Relaxed surfaces of Cd2P5 (F-43m)

Miller indices refer to the conventional cell with roughly a = 10.6 Å. A slab's termination, or an adsorbate's site, needn't be the most stable one. Unless it was free, the lattice is the bulk crystal's, which may come from another functional.

A (110) slab (12 Cd and 30 P atoms), relaxed in r2SCAN:
42
Lattice="7.5949 0 0 0 10.7408 0 0 0 25.6936" pbc="T T F"
P 1.711 2.726 7.16
P 5.884 2.726 7.16
P 0 4.104 7.198
Cd 3.797 4.033 7.795
P 0 0.205 8.835
P 1.812 1.438 8.94
P 5.783 1.438 8.94
P 0 5.231 9.077
Cd 2.362 6.213 9.355
Cd 5.233 6.213 9.355
P 1.688 2.655 10.774
P 5.907 2.655 10.774
Cd 3.797 3.982 10.994
P 0 4.055 10.956
P 3.797 9.454 10.98
P 2.025 8.157 11.074
P 5.57 8.157 11.074
Cd 0 9.822 11.149
Cd 1.471 1.072 12.847
Cd 6.124 1.072 12.847
P 3.797 5.742 12.847
P 1.903 6.863 12.847
P 5.692 6.863 12.847
P 3.797 10.617 12.847
Cd 0 9.822 14.545
P 2.025 8.157 14.62
P 5.57 8.157 14.62
Cd 3.797 3.982 14.699
P 0 4.055 14.738
P 3.797 9.454 14.713
P 1.688 2.655 14.92
P 5.907 2.655 14.92
Cd 2.362 6.213 16.339
Cd 5.233 6.213 16.339
P 0 5.231 16.617
P 1.812 1.438 16.753
P 5.783 1.438 16.753
P 0 0.205 16.858
Cd 3.797 4.033 17.899
P 1.711 2.726 18.534
P 5.884 2.726 18.534
P 0 4.104 18.496

A (110) slab (12 Cd and 30 P atoms), relaxed in r2SCAN with the first 14 atoms held:
42
Lattice="7.5949 0 0 0 10.7408 0 0 0 24.2533" pbc="T T F"
Cd 3.797 4.296 10.987
P 1.757 2.685 11.225
P 5.838 2.685 11.225
P 0 4 11.328
P 3.797 9.37 11.407
P 2.04 8.056 11.509
P 5.554 8.056 11.509
Cd 0 9.667 11.747
Cd 1.519 1.074 13.266
Cd 6.076 1.074 13.266
P 3.797 5.571 13.266
P 1.938 6.741 13.266
P 5.657 6.741 13.266
P 3.797 10.54 13.266
P 3.797 9.118 7.181
P 2.118 7.923 7.409
P 5.477 7.923 7.409
P 1.685 2.617 7.574
P 5.91 2.617 7.574
P 0 4.022 7.617
Cd 0 9.209 7.732
Cd 3.797 3.945 8.067
P 1.865 1.423 9.423
P 5.73 1.423 9.423
Cd 2.307 6.356 9.406
Cd 5.288 6.356 9.406
P 0 0.276 9.529
P 0 5.17 9.483
Cd 0 9.789 14.867
P 2.041 8.09 15.004
P 5.554 8.09 15.004
Cd 3.797 3.925 15.204
P 3.797 9.396 15.189
P 1.714 2.523 15.4
P 5.881 2.523 15.4
P 0 3.887 15.475
Cd 1.651 6.237 16.626
Cd 5.944 6.237 16.626
P 1.874 0.969 16.927
P 5.721 0.969 16.927
P 0 0.193 17.476
P 0 4.634 17.592

A (111) slab (8 Cd and 20 P atoms), relaxed in r2SCAN with the first 14 atoms held:
28
Lattice="7.5949 0 0 -3.7974 6.5774 0 0 0 24.293" pbc="T T F"
Cd 0 0 9.777
P -1.859 3.311 10.226
P 1.859 3.311 10.226
P 0 6.532 10.226
P 0 2.356 10.902
P -1.757 5.399 10.902
P 1.757 5.399 10.902
P 3.797 2.192 13.391
Cd 0 2.631 13.498
Cd -1.519 5.262 13.498
Cd 1.519 5.262 13.498
P 2.04 1.178 14.234
P 5.554 1.178 14.234
P 3.797 4.221 14.234
P 0 4.385 7.125
Cd 1.468 0.848 7.411
Cd 6.127 0.848 7.411
Cd 3.797 4.882 7.411
P -1.756 3.371 7.993
P 1.756 3.371 7.993
P 0 6.413 7.993
P 1.98 1.143 16.422
P 5.615 1.143 16.422
P 3.797 4.292 16.422
Cd 0 4.385 16.446
P 3.797 0.263 17.282
P 2.127 3.157 17.282
P 5.468 3.157 17.282

A (331) slab (20 Cd and 50 P atoms), relaxed in r2SCAN with the first 28 atoms held:
70
Lattice="7.5949 0 0 3.7974 16.5527 0 0 0 28.058" pbc="T T F"
P 1.938 8.303 12.067
P 5.657 8.303 12.067
P 7.595 16.535 12.118
P 3.797 7.165 12.336
Cd 7.595 0.348 12.382
P 5.838 15.278 12.519
P 9.352 15.278 12.519
Cd 7.595 11.5 12.874
P 3.797 11.289 13.274
Cd 1.519 2.788 13.367
Cd 6.076 2.788 13.367
P 5.554 9.986 13.476
P 9.635 9.986 13.476
P 3.797 1.547 13.66
P 5.736 14.402 14.531
P 9.454 14.402 14.531
P 7.595 6.08 14.582
Cd 3.797 6.447 14.846
P 7.595 13.263 14.8
P 1.757 4.824 14.984
P 5.838 4.824 14.984
Cd 7.595 1.045 15.338
P 3.797 0.835 15.738
Cd 2.278 8.886 15.831
Cd 5.316 8.886 15.831
P 5.838 16.085 15.94
P 9.352 16.085 15.94
P 7.595 7.646 16.124
P 7.595 4.283 7.17
P 1.696 2.922 7.481
P 5.899 2.922 7.481
Cd 3.797 4.312 7.798
P 7.595 5.85 8.714
Cd 2.376 6.841 8.786
Cd 5.219 6.841 8.786
P 1.799 2.103 9.524
P 5.796 2.103 9.524
P 3.797 10.429 9.608
P 7.595 0.876 9.798
P 5.556 9.163 10.026
P 9.634 9.163 10.026
Cd 7.595 10.783 10.106
P 7.595 5.157 10.819
Cd 3.797 5.075 10.927
P 1.684 3.753 10.969
P 5.911 3.753 10.969
Cd 6.11 13.203 11.013
Cd 9.08 13.203 11.013
P 3.797 12 11.15
P 1.785 3.948 16.998
P 5.81 3.948 16.998
Cd 7.595 12.032 17.02
P 3.797 12.134 17.024
P 7.595 2.7 17.33
P 5.477 10.816 17.542
P 9.712 10.816 17.542
Cd 6.168 14.604 18.081
Cd 9.022 14.604 18.081
P 7.595 6.932 18.186
Cd 3.797 6.93 18.356
P 1.622 5.465 18.549
P 5.972 5.465 18.549
P 3.797 13.728 18.569
P 5.606 10.04 19.598
P 9.584 10.04 19.598
P 3.797 8.879 20.013
Cd 7.595 12.837 20.11
P 3.797 13.059 20.657
P 5.502 11.722 21.017
P 9.688 11.722 21.017

A (211) slab (20 Cd and 50 P atoms), relaxed in r2SCAN with the first 24 atoms held:
70
Lattice="7.5949 0 0 0 18.6036 0 0 0 25.2377" pbc="T T F"
P 1.757 18.488 11.411
P 5.838 18.488 11.411
P 1.859 16.294 11.47
P 5.736 16.294 11.47
P 2.04 9.418 11.575
P 5.554 9.418 11.575
Cd 2.278 6.821 11.712
Cd 5.316 6.821 11.712
Cd 0 13.023 12.151
P 0 15.619 12.426
P 0 3.892 12.635
Cd 3.797 4.341 12.589
P 3.797 13.129 12.589
P 0 6.085 12.753
P 2.04 12.287 13.604
P 5.554 12.287 13.604
P 1.938 10.093 13.663
P 5.657 10.093 13.663
P 1.757 3.216 13.767
P 5.838 3.216 13.767
Cd 1.519 0.62 13.905
Cd 6.076 0.62 13.905
Cd 3.797 6.821 14.343
P 3.797 9.418 14.618
P 2.677 3.453 6.966
P 4.918 3.453 6.966
Cd 2.252 1.052 7.658
Cd 5.343 1.052 7.658
P 3.797 7.046 7.813
P 0 16.371 8.195
P 0 18.57 8.329
P 0 11.756 8.366
Cd 0 6.605 8.478
Cd 3.797 17.27 8.505
P 2.044 3.991 8.982
P 5.551 3.991 8.982
P 2.298 6.242 9.102
P 5.297 6.242 9.102
Cd 1.723 13.188 9.347
Cd 5.871 13.188 9.347
P 1.794 15.748 9.327
P 5.8 15.748 9.327
P 3.797 3.429 10.18
P 0 0.75 10.386
Cd 3.797 0.965 10.446
P 3.797 10.128 10.442
Cd 0 10.359 10.374
P 3.797 12.306 10.563
P 0 6.941 14.742
P 3.797 16.339 14.714
P 3.797 18.547 14.847
Cd 0 16.971 14.973
P 1.831 3.988 15.838
P 5.764 3.988 15.838
P 1.751 6.186 15.836
P 5.844 6.186 15.836
P 0 10.101 15.86
P 2.133 15.803 16.043
P 5.462 15.803 16.043
Cd 2.178 13.293 16.085
Cd 5.417 13.293 16.085
Cd 3.797 11.073 16.602
P 0 11.917 16.697
P 3.797 0.923 16.813
P 0 3.432 16.916
Cd 0 0.866 16.971
P 2.226 0.079 18.064
P 5.368 0.079 18.064
P 2.653 16.52 18.081
P 4.942 16.52 18.081
